Relaxed surfaces of Pt2SiAl3 (Pn-3m)

Miller indices refer to the conventional cell with roughly a = 5.8 Å. A slab's termination, or an adsorbate's site, needn't be the most stable one. Unless it was free, the lattice is the bulk crystal's, which may come from another functional.

A (111) slab (18 Al, 12 Pt and 6 Si atoms), relaxed in RPBE:
36
Lattice="8.3738 0 0 4.1869 7.2519 0 0 0 22.7664" pbc="T T F"
Si 0 0 7.389
Al 6.282 3.627 7.359
Al 10.466 3.627 7.359
Al 8.374 7.25 7.359
Pt 2.084 1.203 7.999
Pt 6.29 1.203 7.999
Pt 4.187 4.846 7.999
Pt 8.374 4.835 8.118
Si 4.187 2.417 8.775
Al 8.374 2.406 8.817
Al 6.271 6.049 8.817
Al 10.477 6.049 8.817
Al 2.101 1.213 10.529
Al 6.273 1.213 10.529
Al 4.187 4.826 10.529
Si 8.374 4.835 10.635
Pt 4.187 2.417 11.383
Pt 8.374 2.417 11.383
Pt 6.28 6.043 11.383
Pt 10.467 6.043 11.383
Si 0 0 12.131
Al 4.187 0.008 12.237
Al 2.101 3.622 12.237
Al 6.273 3.622 12.237
Al 8.374 2.428 13.949
Al 6.29 6.038 13.949
Al 10.458 6.038 13.949
Si 4.187 2.417 13.992
Pt 0 0 14.648
Pt 6.29 3.632 14.767
Pt 10.458 3.632 14.767
Pt 8.374 7.241 14.767
Al 2.092 1.208 15.408
Al 6.282 1.208 15.408
Al 4.187 4.836 15.408
Si 8.374 4.835 15.377

A (111) slab with CH3 added as an adsorbate (18 Al, 1 C, 3 H, 12 Pt and 6 Si atoms), relaxed in RPBE with the first 24 atoms held:
40
Lattice="8.3738 0 0 4.1869 7.2519 0 0 0 22.7664" pbc="T T F"
Si 0 0 6.139
Al 6.282 3.627 6.109
Al 10.466 3.627 6.109
Al 8.374 7.25 6.109
Pt 2.084 1.203 6.749
Pt 6.29 1.203 6.749
Pt 4.187 4.846 6.749
Pt 8.374 4.835 6.868
Si 4.187 2.417 7.525
Al 8.374 2.406 7.567
Al 6.271 6.049 7.567
Al 10.477 6.049 7.567
Al 2.101 1.213 9.279
Al 6.273 1.213 9.279
Al 4.187 4.826 9.279
Si 8.374 4.835 9.385
Pt 4.187 2.417 10.133
Pt 8.374 2.417 10.133
Pt 6.28 6.043 10.133
Pt 10.467 6.043 10.133
Si 0 0 10.881
Al 4.187 0.008 10.987
Al 2.101 3.622 10.987
Al 6.273 3.622 10.987
Si 4.187 2.417 12.734
Al 8.374 2.467 12.73
Al 6.322 6.019 12.73
Al 10.426 6.019 12.73
Pt 0 0.001 13.384
Pt 4.187 0.01 13.495
Pt 2.104 3.621 13.494
Pt 6.27 3.621 13.494
Al 2.082 1.202 14.112
Al 6.292 1.202 14.112
Al 4.187 4.85 14.113
Si 8.374 4.833 14.291
C 8.374 4.831 16.212
H 8.374 3.8 16.591
H 7.48 5.347 16.59
H 9.267 5.347 16.59

A (111) slab with CH3 added as an adsorbate (18 Al, 1 C, 3 H, 12 Pt and 6 Si atoms), relaxed in RPBE with the first 24 atoms held:
40
Lattice="8.3738 0 0 4.1869 7.2519 0 0 0 22.7664" pbc="T T F"
Si 0 0 6.139
Al 6.282 3.627 6.109
Al 10.466 3.627 6.109
Al 8.374 7.25 6.109
Pt 2.084 1.203 6.749
Pt 6.29 1.203 6.749
Pt 4.187 4.846 6.749
Pt 8.374 4.835 6.868
Si 4.187 2.417 7.525
Al 8.374 2.406 7.567
Al 6.271 6.049 7.567
Al 10.477 6.049 7.567
Al 2.101 1.213 9.279
Al 6.273 1.213 9.279
Al 4.187 4.826 9.279
Si 8.374 4.835 9.385
Pt 4.187 2.417 10.133
Pt 8.374 2.417 10.133
Pt 6.28 6.043 10.133
Pt 10.467 6.043 10.133
Si 0 0 10.881
Al 4.187 0.008 10.987
Al 2.101 3.622 10.987
Al 6.273 3.622 10.987
Al 8.403 2.403 12.711
Al 10.448 6.032 12.697
Al 6.282 6.076 12.711
Si 4.148 2.395 12.782
Pt 12.548 7.245 13.388
Pt 6.283 3.628 13.503
Pt 10.458 3.622 13.498
Pt 8.366 7.246 13.498
Al 6.284 1.206 14.124
Al 4.187 4.839 14.124
Si 8.367 4.831 14.071
Al 2.052 1.185 14.52
C 2.135 1.233 16.516
H 2.154 0.212 16.928
H 1.261 1.759 16.928
H 3.041 1.756 16.856
